Relaxed surfaces of LaSnBi (Cmcm)

Miller indices refer to the conventional cell with roughly a = 4.7 Å, b = 17.7 Å, c = 4.5 Å. A slab's termination, or an adsorbate's site, needn't be the most stable one. Unless it was free, the lattice is the bulk crystal's, which may come from another functional.

A (150) slab (10 Bi, 10 La and 10 Sn atoms), relaxed in r2SCAN+rVV10:
30
Lattice="4.4687 0 0 0 14.6807 0 0 0 28.4869" pbc="T T F"
Sn 1.117 9.692 7.805
Bi 3.352 0.671 8.018
La 3.352 12.071 8.627
La 1.117 6.231 8.843
Bi 1.117 2.639 8.933
Sn 3.352 8.623 9.291
Sn 1.117 13.488 10.576
Bi 3.352 4.538 10.684
La 3.352 1.218 11.331
La 1.117 9.901 11.495
Bi 1.117 6.421 12.134
Sn 3.352 12.32 12.09
Sn 1.117 2.455 13.525
Bi 3.352 8.259 13.538
La 3.352 4.852 14.235
La 1.117 13.555 14.252
Bi 1.117 10.148 14.949
Sn 3.352 1.271 14.962
Sn 1.117 6.087 16.397
Bi 3.352 11.986 16.353
La 3.352 8.506 16.992
La 1.117 2.508 17.156
Bi 1.117 13.869 17.803
Sn 3.352 4.919 17.911
Sn 1.117 9.784 19.196
Bi 3.352 1.087 19.554
La 3.352 12.176 19.644
La 1.117 6.336 19.86
Bi 1.117 3.055 20.469
Sn 3.352 8.715 20.682
